Relaxed structures from a DFT study of the reaction SiH3Cl(g) → SiH3* + Cl* (dissociative adsorption; the two halves go to facing atoms of two dimer rows) at whichever two nearby dimer atoms give the lowest path (bare Si and bare Si) on clean Si(001)-2×1

They can include metastable forms and reference structures, such as a clean host or a free molecule. Learned potentials proposed many of the starting structures, and made any amorphous part.

A slab (ClH35Si113), relaxed in r2SCAN+rVV10 with the first 64 atoms held:
149
Lattice="15.3748 0 0 0 15.3748 0 0 0 25" pbc="T T F"
H 1.922 0.789 6
H 5.766 0.789 6
H 9.609 0.789 6
H 13.453 0.789 6
H 1.922 3.055 6
H 5.766 3.055 6
H 9.609 3.055 6
H 13.453 3.055 6
H 1.922 4.633 6
H 5.766 4.633 6
H 9.609 4.633 6
H 13.453 4.633 6
H 1.922 6.899 6
H 5.766 6.899 6
H 9.609 6.899 6
H 13.453 6.899 6
H 1.922 8.476 6
H 5.766 8.476 6
H 9.609 8.476 6
H 13.453 8.476 6
H 1.922 10.742 6
H 5.766 10.742 6
H 9.609 10.742 6
H 13.453 10.742 6
H 1.922 12.32 6
H 5.766 12.32 6
H 9.609 12.32 6
H 13.453 12.32 6
H 1.922 14.586 6
H 5.766 14.586 6
H 9.609 14.586 6
H 13.453 14.586 6
Si 1.922 1.922 6.968
Si 5.766 1.922 6.968
Si 9.609 1.922 6.968
Si 13.453 1.922 6.968
Si 1.922 5.766 6.968
Si 5.766 5.766 6.968
Si 9.609 5.766 6.968
Si 13.453 5.766 6.968
Si 1.922 9.609 6.968
Si 5.766 9.609 6.968
Si 9.609 9.609 6.968
Si 13.453 9.609 6.968
Si 1.922 13.453 6.968
Si 5.766 13.453 6.968
Si 9.609 13.453 6.968
Si 13.453 13.453 6.968
Si 0 1.922 8.327
Si 3.844 1.922 8.327
Si 7.687 1.922 8.327
Si 11.531 1.922 8.327
Si 0 5.766 8.327
Si 3.844 5.766 8.327
Si 7.687 5.766 8.327
Si 11.531 5.766 8.327
Si 0 9.609 8.327
Si 3.844 9.609 8.327
Si 7.687 9.609 8.327
Si 11.531 9.609 8.327
Si 0 13.453 8.327
Si 3.844 13.453 8.327
Si 7.687 13.453 8.327
Si 11.531 13.453 8.327
Si 3.858 0 9.683
Si 7.623 0 9.68
Si 11.549 0 9.687
Si 15.311 0 9.684
Si 3.904 3.844 9.682
Si 7.672 3.844 9.685
Si 11.598 3.844 9.685
Si 15.358 3.842 9.686
Si 3.857 7.688 9.683
Si 7.623 7.688 9.679
Si 11.55 7.687 9.685
Si 15.309 7.688 9.681
Si 3.904 11.53 9.682
Si 7.672 11.531 9.684
Si 11.598 11.531 9.684
Si 15.359 11.531 9.687
Si 1.892 -0.001 10.942
Si 9.577 0.001 10.939
Si 1.95 3.844 10.943
Si 9.642 3.844 10.942
Si 1.888 7.687 10.938
Si 9.578 7.686 10.935
Si 1.951 11.526 10.946
Si 9.642 11.531 10.94
Si 5.735 0.001 11.136
Si 13.425 0.001 11.146
Si 5.793 3.846 11.137
Si 13.484 3.845 11.148
Si 5.737 7.688 11.135
Si 13.426 7.686 11.145
Si 5.793 11.53 11.137
Si 13.483 11.53 11.148
Si 1.924 1.92 12.268
Si 9.606 1.921 12.268
Si 1.92 5.766 12.263
Si 9.608 5.768 12.268
Si 1.921 9.604 12.269
Si 9.613 9.606 12.262
Si 1.922 13.452 12.267
Si 9.608 13.454 12.266
Si 5.764 1.923 12.543
Si 5.762 5.768 12.542
Si 5.764 9.608 12.543
Si 5.764 13.453 12.541
Si 13.457 1.922 12.559
Si 13.465 5.767 12.559
Si 13.463 9.606 12.557
Si 13.454 13.454 12.555
Si 0.116 1.821 13.81
Si 7.785 1.812 13.8
Si 3.744 2.039 13.801
Si 11.421 2.027 13.806
Si 3.725 5.679 13.772
Si 11.427 5.659 13.802
Si 0.121 5.889 13.816
Si 7.786 5.87 13.796
Si 0.116 9.481 13.816
Si 7.793 9.494 13.791
Si 3.731 9.709 13.782
Si 11.426 9.715 13.801
Si 3.742 13.351 13.797
Si 11.421 13.351 13.806
Si 0.11 13.56 13.805
Si 7.787 13.56 13.796
Si 2.87 0.008 14.538
Si 10.524 0.001 14.538
Si 8.666 3.841 14.532
Si 1.008 3.856 14.528
Si 10.543 7.686 14.539
Si 0.987 11.521 14.519
Si 8.667 11.527 14.524
Si 2.938 7.694 14.681
Si 3.232 3.866 15.242
Si 3.207 11.528 15.235
Si 0.648 0.001 15.257
Si 10.888 3.845 15.255
Si 0.634 7.687 15.314
Si 8.31 7.683 15.256
Si 10.885 11.53 15.253
Si 8.297 15.372 15.262
H 5.83 9.74 16.223
Cl 4.123 7.515 16.992
Si 5.321 9.18 17.488
H 4.45 10.113 18.223
H 6.39 8.617 18.332

A slab (ClH35Si113), relaxed in r2SCAN+rVV10 with the first 64 atoms held:
149
Lattice="15.3748 0 0 0 15.3748 0 0 0 25" pbc="T T F"
H 1.922 0.789 6
H 5.766 0.789 6
H 9.609 0.789 6
H 13.453 0.789 6
H 1.922 3.055 6
H 5.766 3.055 6
H 9.609 3.055 6
H 13.453 3.055 6
H 1.922 4.633 6
H 5.766 4.633 6
H 9.609 4.633 6
H 13.453 4.633 6
H 1.922 6.899 6
H 5.766 6.899 6
H 9.609 6.899 6
H 13.453 6.899 6
H 1.922 8.476 6
H 5.766 8.476 6
H 9.609 8.476 6
H 13.453 8.476 6
H 1.922 10.742 6
H 5.766 10.742 6
H 9.609 10.742 6
H 13.453 10.742 6
H 1.922 12.32 6
H 5.766 12.32 6
H 9.609 12.32 6
H 13.453 12.32 6
H 1.922 14.586 6
H 5.766 14.586 6
H 9.609 14.586 6
H 13.453 14.586 6
Si 1.922 1.922 6.968
Si 5.766 1.922 6.968
Si 9.609 1.922 6.968
Si 13.453 1.922 6.968
Si 1.922 5.766 6.968
Si 5.766 5.766 6.968
Si 9.609 5.766 6.968
Si 13.453 5.766 6.968
Si 1.922 9.609 6.968
Si 5.766 9.609 6.968
Si 9.609 9.609 6.968
Si 13.453 9.609 6.968
Si 1.922 13.453 6.968
Si 5.766 13.453 6.968
Si 9.609 13.453 6.968
Si 13.453 13.453 6.968
Si 0 1.922 8.327
Si 3.844 1.922 8.327
Si 7.687 1.922 8.327
Si 11.531 1.922 8.327
Si 0 5.766 8.327
Si 3.844 5.766 8.327
Si 7.687 5.766 8.327
Si 11.531 5.766 8.327
Si 0 9.609 8.327
Si 3.844 9.609 8.327
Si 7.687 9.609 8.327
Si 11.531 9.609 8.327
Si 0 13.453 8.327
Si 3.844 13.453 8.327
Si 7.687 13.453 8.327
Si 11.531 13.453 8.327
Si 3.859 -0.001 9.69
Si 7.629 0 9.683
Si 11.547 0.001 9.689
Si 15.31 0 9.683
Si 3.901 3.844 9.687
Si 7.662 3.845 9.686
Si 11.586 3.842 9.679
Si 15.355 3.84 9.681
Si 3.877 7.687 9.681
Si 7.631 7.688 9.684
Si 11.548 7.687 9.685
Si 15.327 7.687 9.683
Si 3.901 11.531 9.686
Si 7.665 11.53 9.687
Si 11.587 11.533 9.677
Si 15.354 11.535 9.679
Si 1.885 0 10.947
Si 1.94 3.838 10.945
Si 9.633 3.843 10.939
Si 1.913 7.686 10.94
Si 9.584 7.692 10.948
Si 1.939 11.54 10.941
Si 9.637 11.535 10.936
Si 9.581 15.372 10.949
Si 13.427 -0.001 11.147
Si 13.476 3.832 11.129
Si 5.75 7.687 11.146
Si 13.436 7.688 11.13
Si 5.787 11.525 11.149
Si 13.476 11.542 11.128
Si 5.743 15.372 11.142
Si 5.788 3.849 11.151
Si 1.923 1.919 12.278
Si 9.61 1.925 12.269
Si 1.986 5.764 12.265
Si 9.612 5.763 12.266
Si 1.98 9.613 12.255
Si 9.615 9.618 12.266
Si 9.61 13.45 12.269
Si 1.918 13.455 12.28
Si 5.773 1.918 12.549
Si 13.434 5.758 12.523
Si 13.424 9.617 12.522
Si 5.779 13.452 12.55
Si 13.452 1.924 12.558
Si 5.755 5.769 12.564
Si 5.758 9.605 12.564
Si 13.444 13.45 12.556
Si 0.105 1.807 13.82
Si 7.797 1.807 13.811
Si 3.749 2.024 13.804
Si 11.421 2.027 13.806
Si 11.424 5.65 13.801
Si 0.095 5.753 13.76
Si 3.73 5.762 13.831
Si 7.794 5.864 13.798
Si 7.812 9.514 13.779
Si 0.089 9.622 13.751
Si 3.723 9.618 13.817
Si 11.421 9.744 13.808
Si 11.419 13.327 13.811
Si 3.75 13.358 13.798
Si 7.815 13.534 13.792
Si 0.095 13.571 13.82
Si 2.857 0.003 14.539
Si 1.082 3.792 14.536
Si 8.681 3.838 14.541
Si 1.148 7.69 14.516
Si 10.567 7.698 14.513
Si 1.066 11.585 14.533
Si 10.545 15.362 14.528
Si 8.606 11.519 14.71
Si 3.285 3.87 15.228
Si 3.337 7.694 15.185
Si 8.35 7.691 15.22
Si 3.273 11.512 15.212
Si 8.326 15.355 15.247
Si 0.631 0.001 15.271
Si 10.907 3.84 15.268
Si 10.928 11.533 15.318
H 5.746 9.572 16.029
Cl 7.538 11.612 17.028
Si 6.169 10.026 17.364
H 6.911 9.008 18.128
H 5.086 10.65 18.145

A slab (ClH35Si113), relaxed in r2SCAN+rVV10 with the first 64 atoms held:
149
Lattice="15.3748 0 0 0 15.3748 0 0 0 25" pbc="T T F"
H 1.922 0.789 6
H 5.766 0.789 6
H 9.609 0.789 6
H 13.453 0.789 6
H 1.922 3.055 6
H 5.766 3.055 6
H 9.609 3.055 6
H 13.453 3.055 6
H 1.922 4.633 6
H 5.766 4.633 6
H 9.609 4.633 6
H 13.453 4.633 6
H 1.922 6.899 6
H 5.766 6.899 6
H 9.609 6.899 6
H 13.453 6.899 6
H 1.922 8.476 6
H 5.766 8.476 6
H 9.609 8.476 6
H 13.453 8.476 6
H 1.922 10.742 6
H 5.766 10.742 6
H 9.609 10.742 6
H 13.453 10.742 6
H 1.922 12.32 6
H 5.766 12.32 6
H 9.609 12.32 6
H 13.453 12.32 6
H 1.922 14.586 6
H 5.766 14.586 6
H 9.609 14.586 6
H 13.453 14.586 6
Si 1.922 1.922 6.968
Si 5.766 1.922 6.968
Si 9.609 1.922 6.968
Si 13.453 1.922 6.968
Si 1.922 5.766 6.968
Si 5.766 5.766 6.968
Si 9.609 5.766 6.968
Si 13.453 5.766 6.968
Si 1.922 9.609 6.968
Si 5.766 9.609 6.968
Si 9.609 9.609 6.968
Si 13.453 9.609 6.968
Si 1.922 13.453 6.968
Si 5.766 13.453 6.968
Si 9.609 13.453 6.968
Si 13.453 13.453 6.968
Si 0 1.922 8.327
Si 3.844 1.922 8.327
Si 7.687 1.922 8.327
Si 11.531 1.922 8.327
Si 0 5.766 8.327
Si 3.844 5.766 8.327
Si 7.687 5.766 8.327
Si 11.531 5.766 8.327
Si 0 9.609 8.327
Si 3.844 9.609 8.327
Si 7.687 9.609 8.327
Si 11.531 9.609 8.327
Si 0 13.453 8.327
Si 3.844 13.453 8.327
Si 7.687 13.453 8.327
Si 11.531 13.453 8.327
Si 3.859 0.002 9.683
Si 7.629 0.002 9.678
Si 11.557 -0.001 9.689
Si 15.317 0 9.688
Si 3.906 3.844 9.681
Si 7.669 3.843 9.687
Si 11.595 3.844 9.682
Si 15.359 3.844 9.687
Si 3.859 7.685 9.683
Si 7.629 7.686 9.678
Si 11.558 7.688 9.688
Si 15.318 7.688 9.689
Si 3.893 11.531 9.68
Si 7.674 11.531 9.684
Si 11.594 11.531 9.682
Si 15.343 11.531 9.679
Si 9.582 -0.001 10.938
Si 1.954 3.845 10.942
Si 9.64 3.842 10.941
Si 9.583 7.685 10.935
Si 1.934 11.532 10.932
Si 9.641 11.53 10.943
Si 1.899 0.006 10.952
Si 1.901 7.685 10.954
Si 5.74 0.01 11.128
Si 5.79 3.844 11.143
Si 13.48 3.843 11.143
Si 5.74 7.681 11.129
Si 5.785 11.531 11.126
Si 13.471 11.531 11.147
Si 13.433 7.694 11.155
Si 13.432 15.367 11.155
Si 1.921 1.931 12.277
Si 9.605 1.919 12.266
Si 1.922 5.76 12.279
Si 9.604 5.765 12.264
Si 1.856 9.616 12.261
Si 9.61 9.603 12.266
Si 1.855 13.448 12.259
Si 9.61 13.454 12.269
Si 5.785 9.608 12.525
Si 5.785 13.456 12.521
Si 5.759 1.921 12.553
Si 13.448 1.924 12.554
Si 5.761 5.768 12.551
Si 13.449 5.762 12.552
Si 13.472 9.615 12.568
Si 13.47 13.446 12.569
Si 3.741 9.617 13.741
Si 3.74 13.463 13.736
Si 0.1 1.829 13.81
Si 7.788 1.809 13.801
Si 3.736 2.048 13.818
Si 11.416 2.026 13.807
Si 3.74 5.648 13.817
Si 11.417 5.656 13.801
Si 0.101 5.861 13.811
Si 7.789 5.874 13.8
Si 7.796 9.492 13.8
Si 0.123 9.637 13.834
Si 11.428 9.716 13.799
Si 11.427 13.346 13.803
Si 0.121 13.425 13.833
Si 7.793 13.562 13.801
Si 2.781 0.053 14.533
Si 8.662 3.841 14.535
Si 2.785 7.645 14.524
Si 10.537 7.689 14.531
Si 8.666 11.527 14.532
Si 10.528 15.37 14.537
Si 1.003 3.845 14.551
Si 2.731 11.544 14.632
Si 0.586 7.726 15.2
Si 0.58 15.337 15.197
Si 3.231 3.849 15.288
Si 10.883 3.844 15.258
Si 8.312 7.683 15.266
Si 0.482 11.532 15.251
Si 10.886 11.529 15.252
Si 8.301 15.373 15.269
H 3.652 11.696 16.282
Cl 5.783 9.993 17.137
H 2.903 9.633 17.346
Si 3.898 10.716 17.429
H 3.827 11.513 18.669

A slab (ClH37Si113), relaxed in r2SCAN+rVV10 with the first 64 atoms held:
151
Lattice="15.3748 0 0 0 15.3748 0 0 0 25" pbc="T T F"
H 1.922 0.789 6
H 5.766 0.789 6
H 9.609 0.789 6
H 13.453 0.789 6
H 1.922 3.055 6
H 5.766 3.055 6
H 9.609 3.055 6
H 13.453 3.055 6
H 1.922 4.633 6
H 5.766 4.633 6
H 9.609 4.633 6
H 13.453 4.633 6
H 1.922 6.899 6
H 5.766 6.899 6
H 9.609 6.899 6
H 13.453 6.899 6
H 1.922 8.476 6
H 5.766 8.476 6
H 9.609 8.476 6
H 13.453 8.476 6
H 1.922 10.742 6
H 5.766 10.742 6
H 9.609 10.742 6
H 13.453 10.742 6
H 1.922 12.32 6
H 5.766 12.32 6
H 9.609 12.32 6
H 13.453 12.32 6
H 1.922 14.586 6
H 5.766 14.586 6
H 9.609 14.586 6
H 13.453 14.586 6
Si 1.922 1.922 6.968
Si 5.766 1.922 6.968
Si 9.609 1.922 6.968
Si 13.453 1.922 6.968
Si 1.922 5.766 6.968
Si 5.766 5.766 6.968
Si 9.609 5.766 6.968
Si 13.453 5.766 6.968
Si 1.922 9.609 6.968
Si 5.766 9.609 6.968
Si 9.609 9.609 6.968
Si 13.453 9.609 6.968
Si 1.922 13.453 6.968
Si 5.766 13.453 6.968
Si 9.609 13.453 6.968
Si 13.453 13.453 6.968
Si 0 1.922 8.327
Si 3.844 1.922 8.327
Si 7.687 1.922 8.327
Si 11.531 1.922 8.327
Si 0 5.766 8.327
Si 3.844 5.766 8.327
Si 7.687 5.766 8.327
Si 11.531 5.766 8.327
Si 0 9.609 8.327
Si 3.844 9.609 8.327
Si 7.687 9.609 8.327
Si 11.531 9.609 8.327
Si 0 13.453 8.327
Si 3.844 13.453 8.327
Si 7.687 13.453 8.327
Si 11.531 13.453 8.327
Si 3.859 0 9.688
Si 7.624 0 9.681
Si 11.547 0 9.69
Si 15.31 0 9.684
Si 3.899 3.844 9.685
Si 7.671 3.842 9.685
Si 11.585 3.842 9.685
Si 15.356 3.842 9.687
Si 3.872 7.687 9.677
Si 7.632 7.687 9.677
Si 11.558 7.687 9.679
Si 15.316 7.687 9.678
Si 3.898 11.531 9.686
Si 7.671 11.533 9.685
Si 11.584 11.533 9.685
Si 15.356 11.533 9.687
Si 1.888 0 10.944
Si 9.576 0 10.943
Si 1.903 7.687 10.922
Si 9.59 7.687 10.927
Si 1.945 3.848 10.954
Si 9.632 3.847 10.954
Si 1.944 11.527 10.954
Si 9.631 11.528 10.955
Si 5.74 0 11.143
Si 13.427 0 11.149
Si 5.792 3.84 11.135
Si 13.475 3.835 11.137
Si 5.75 7.687 11.134
Si 13.435 7.687 11.137
Si 5.792 11.534 11.135
Si 13.474 11.539 11.137
Si 1.927 1.92 12.276
Si 9.609 1.919 12.276
Si 1.953 5.781 12.258
Si 9.642 5.777 12.258
Si 1.953 9.593 12.257
Si 9.641 9.597 12.259
Si 1.926 13.455 12.277
Si 9.608 13.456 12.278
Si 5.758 5.761 12.536
Si 13.434 5.756 12.536
Si 5.758 9.613 12.536
Si 13.433 9.618 12.535
Si 5.773 1.922 12.551
Si 13.458 1.92 12.562
Si 5.773 13.452 12.55
Si 13.458 13.455 12.561
Si 0.104 5.8 13.75
Si 0.103 9.573 13.749
Si 0.115 1.804 13.82
Si 7.795 1.804 13.817
Si 3.749 2.026 13.806
Si 11.426 2.02 13.813
Si 3.732 5.701 13.789
Si 11.41 5.709 13.794
Si 7.801 5.813 13.757
Si 7.8 9.56 13.759
Si 3.732 9.674 13.787
Si 11.41 9.666 13.794
Si 3.749 13.349 13.806
Si 11.426 13.357 13.813
Si 0.113 13.569 13.821
Si 7.793 13.569 13.818
Si 1.047 3.814 14.535
Si 8.716 3.816 14.538
Si 1.046 11.56 14.535
Si 8.715 11.558 14.538
Si 2.873 0 14.551
Si 10.525 0.001 14.552
Si 3.182 7.688 14.937
Si 0.776 7.687 14.993
Si 8.472 7.686 15.036
Si 10.879 7.687 14.964
Si 3.258 3.862 15.237
Si 10.927 3.863 15.23
Si 3.258 11.513 15.236
Si 10.927 11.513 15.228
Si 0.648 -0.001 15.278
Si 8.3 0 15.286
H 0.249 7.687 16.387
H 11.392 7.688 16.366
Cl 3.902 7.691 16.89
Si 7.697 7.674 17.257
H 6.872 6.466 17.505
H 6.902 8.897 17.53
H 8.876 7.649 18.159

A slab (ClH35Si113), relaxed in r2SCAN+rVV10 with the first 64 atoms held:
149
Lattice="15.3748 0 0 0 15.3748 0 0 0 25" pbc="T T F"
H 1.922 0.789 6
H 5.766 0.789 6
H 9.609 0.789 6
H 13.453 0.789 6
H 1.922 3.055 6
H 5.766 3.055 6
H 9.609 3.055 6
H 13.453 3.055 6
H 1.922 4.633 6
H 5.766 4.633 6
H 9.609 4.633 6
H 13.453 4.633 6
H 1.922 6.899 6
H 5.766 6.899 6
H 9.609 6.899 6
H 13.453 6.899 6
H 1.922 8.476 6
H 5.766 8.476 6
H 9.609 8.476 6
H 13.453 8.476 6
H 1.922 10.742 6
H 5.766 10.742 6
H 9.609 10.742 6
H 13.453 10.742 6
H 1.922 12.32 6
H 5.766 12.32 6
H 9.609 12.32 6
H 13.453 12.32 6
H 1.922 14.586 6
H 5.766 14.586 6
H 9.609 14.586 6
H 13.453 14.586 6
Si 1.922 1.922 6.968
Si 5.766 1.922 6.968
Si 9.609 1.922 6.968
Si 13.453 1.922 6.968
Si 1.922 5.766 6.968
Si 5.766 5.766 6.968
Si 9.609 5.766 6.968
Si 13.453 5.766 6.968
Si 1.922 9.609 6.968
Si 5.766 9.609 6.968
Si 9.609 9.609 6.968
Si 13.453 9.609 6.968
Si 1.922 13.453 6.968
Si 5.766 13.453 6.968
Si 9.609 13.453 6.968
Si 13.453 13.453 6.968
Si 0 1.922 8.327
Si 3.844 1.922 8.327
Si 7.687 1.922 8.327
Si 11.531 1.922 8.327
Si 0 5.766 8.327
Si 3.844 5.766 8.327
Si 7.687 5.766 8.327
Si 11.531 5.766 8.327
Si 0 9.609 8.327
Si 3.844 9.609 8.327
Si 7.687 9.609 8.327
Si 11.531 9.609 8.327
Si 0 13.453 8.327
Si 3.844 13.453 8.327
Si 7.687 13.453 8.327
Si 11.531 13.453 8.327
Si 3.862 0 9.687
Si 7.624 0 9.682
Si 11.546 0 9.687
Si 15.312 0 9.681
Si 3.899 3.843 9.684
Si 7.67 3.842 9.684
Si 11.58 3.842 9.685
Si 15.358 3.842 9.685
Si 3.87 7.687 9.682
Si 7.635 7.687 9.681
Si 11.555 7.687 9.679
Si 15.319 7.687 9.679
Si 3.899 11.532 9.684
Si 7.67 11.533 9.684
Si 11.58 11.532 9.685
Si 15.358 11.532 9.685
Si 1.891 0.001 10.94
Si 9.576 0 10.943
Si 1.9 7.688 10.934
Si 9.593 7.687 10.938
Si 1.946 3.847 10.954
Si 9.628 3.845 10.958
Si 1.946 11.528 10.954
Si 9.628 11.53 10.959
Si 5.741 0 11.145
Si 13.427 0 11.142
Si 5.791 3.836 11.133
Si 13.476 3.833 11.13
Si 5.75 7.687 11.137
Si 13.434 7.687 11.133
Si 5.792 11.538 11.133
Si 13.475 11.541 11.131
Si 1.925 1.918 12.273
Si 9.609 1.917 12.276
Si 1.957 5.779 12.269
Si 9.638 5.776 12.269
Si 1.957 9.597 12.268
Si 9.637 9.598 12.269
Si 1.925 13.458 12.273
Si 9.608 13.458 12.277
Si 5.759 5.755 12.534
Si 13.434 5.755 12.526
Si 5.759 9.619 12.534
Si 13.433 9.619 12.526
Si 5.772 1.921 12.555
Si 13.458 1.919 12.552
Si 5.773 13.454 12.554
Si 13.459 13.455 12.552
Si 0.111 1.804 13.813
Si 7.797 1.801 13.818
Si 3.744 2.026 13.807
Si 11.43 2.017 13.804
Si 3.74 5.693 13.792
Si 11.423 5.691 13.791
Si 0.09 5.794 13.756
Si 7.795 5.806 13.761
Si 0.09 9.579 13.757
Si 7.794 9.567 13.762
Si 3.74 9.682 13.792
Si 11.423 9.683 13.791
Si 3.745 13.351 13.807
Si 11.431 13.358 13.805
Si 0.111 13.569 13.812
Si 7.796 13.572 13.819
Si 2.857 0.001 14.546
Si 10.537 0 14.541
Si 1.039 3.813 14.537
Si 8.72 3.811 14.532
Si 1.039 11.56 14.536
Si 8.718 11.563 14.533
Si 0.806 7.686 14.932
Si 3.207 7.688 14.932
Si 10.854 7.687 14.871
Si 8.472 7.686 15.028
Si 3.252 3.859 15.242
Si 10.932 3.85 15.229
Si 3.253 11.517 15.241
Si 10.931 11.524 15.228
Si 0.632 -0.001 15.274
Si 8.316 0 15.285
Cl 3.936 7.69 16.881
Si 7.743 7.68 17.265
H 6.926 6.47 17.534
H 6.95 8.901 17.55
H 8.939 7.662 18.145

A slab (ClH35Si113), relaxed in r2SCAN+rVV10 with the first 64 atoms held:
149
Lattice="15.3748 0 0 0 15.3748 0 0 0 25" pbc="T T F"
H 1.922 0.789 6
H 5.766 0.789 6
H 9.609 0.789 6
H 13.453 0.789 6
H 1.922 3.055 6
H 5.766 3.055 6
H 9.609 3.055 6
H 13.453 3.055 6
H 1.922 4.633 6
H 5.766 4.633 6
H 9.609 4.633 6
H 13.453 4.633 6
H 1.922 6.899 6
H 5.766 6.899 6
H 9.609 6.899 6
H 13.453 6.899 6
H 1.922 8.476 6
H 5.766 8.476 6
H 9.609 8.476 6
H 13.453 8.476 6
H 1.922 10.742 6
H 5.766 10.742 6
H 9.609 10.742 6
H 13.453 10.742 6
H 1.922 12.32 6
H 5.766 12.32 6
H 9.609 12.32 6
H 13.453 12.32 6
H 1.922 14.586 6
H 5.766 14.586 6
H 9.609 14.586 6
H 13.453 14.586 6
Si 1.922 1.922 6.968
Si 5.766 1.922 6.968
Si 9.609 1.922 6.968
Si 13.453 1.922 6.968
Si 1.922 5.766 6.968
Si 5.766 5.766 6.968
Si 9.609 5.766 6.968
Si 13.453 5.766 6.968
Si 1.922 9.609 6.968
Si 5.766 9.609 6.968
Si 9.609 9.609 6.968
Si 13.453 9.609 6.968
Si 1.922 13.453 6.968
Si 5.766 13.453 6.968
Si 9.609 13.453 6.968
Si 13.453 13.453 6.968
Si 0 1.922 8.327
Si 3.844 1.922 8.327
Si 7.687 1.922 8.327
Si 11.531 1.922 8.327
Si 0 5.766 8.327
Si 3.844 5.766 8.327
Si 7.687 5.766 8.327
Si 11.531 5.766 8.327
Si 0 9.609 8.327
Si 3.844 9.609 8.327
Si 7.687 9.609 8.327
Si 11.531 9.609 8.327
Si 0 13.453 8.327
Si 3.844 13.453 8.327
Si 7.687 13.453 8.327
Si 11.531 13.453 8.327
Si 3.861 0 9.688
Si 7.622 0 9.683
Si 11.545 0 9.687
Si 15.311 0 9.681
Si 3.903 3.841 9.679
Si 7.672 3.842 9.686
Si 11.589 3.844 9.688
Si 15.355 3.844 9.685
Si 3.859 7.687 9.685
Si 7.628 7.687 9.678
Si 11.561 7.687 9.677
Si 15.313 7.687 9.681
Si 3.903 11.533 9.679
Si 7.672 11.533 9.686
Si 11.588 11.53 9.688
Si 15.355 11.531 9.686
Si 1.89 0 10.941
Si 9.574 0 10.944
Si 1.951 3.843 10.939
Si 1.891 7.687 10.943
Si 9.591 7.687 10.922
Si 1.951 11.531 10.94
Si 9.634 3.848 10.956
Si 9.633 11.528 10.956
Si 5.74 -0.001 11.148
Si 13.426 0 11.141
Si 5.79 3.834 11.133
Si 13.48 3.847 11.145
Si 5.742 7.687 11.134
Si 13.433 7.687 11.143
Si 5.79 11.54 11.133
Si 13.479 11.528 11.145
Si 1.923 1.922 12.267
Si 9.608 1.919 12.278
Si 1.923 5.764 12.269
Si 9.648 5.782 12.258
Si 1.923 9.611 12.269
Si 9.646 9.593 12.255
Si 1.923 13.452 12.268
Si 9.608 13.456 12.279
Si 13.458 1.921 12.549
Si 5.751 5.758 12.53
Si 5.75 9.616 12.53
Si 13.458 13.454 12.549
Si 5.769 1.922 12.559
Si 13.451 5.766 12.555
Si 13.45 9.609 12.555
Si 5.768 13.452 12.558
Si 7.795 5.793 13.745
Si 7.795 9.581 13.745
Si 0.109 1.814 13.805
Si 7.796 1.803 13.822
Si 3.736 2.029 13.805
Si 11.432 2.021 13.805
Si 3.738 5.653 13.804
Si 11.417 5.719 13.797
Si 0.107 5.872 13.803
Si 0.106 9.501 13.803
Si 3.737 9.723 13.804
Si 11.414 9.656 13.793
Si 3.736 13.346 13.806
Si 11.433 13.355 13.806
Si 0.109 13.558 13.805
Si 7.795 13.57 13.823
Si 2.85 0 14.538
Si 0.993 3.844 14.538
Si 8.733 3.808 14.538
Si 2.863 7.688 14.534
Si 0.992 11.528 14.539
Si 8.734 11.565 14.537
Si 10.544 0 14.552
Si 8.49 7.687 14.968
Si 10.891 7.689 14.994
Si 10.943 3.863 15.224
Si 10.944 11.511 15.224
Si 0.627 -0.001 15.265
Si 8.318 -0.001 15.285
Si 3.217 3.842 15.267
Si 0.642 7.686 15.257
Si 3.217 11.533 15.268
Cl 7.694 7.684 16.892
Si 11.6 7.715 17.225
H 13.084 7.812 17.246
H 11.177 6.467 17.907
H 11.02 8.887 17.925
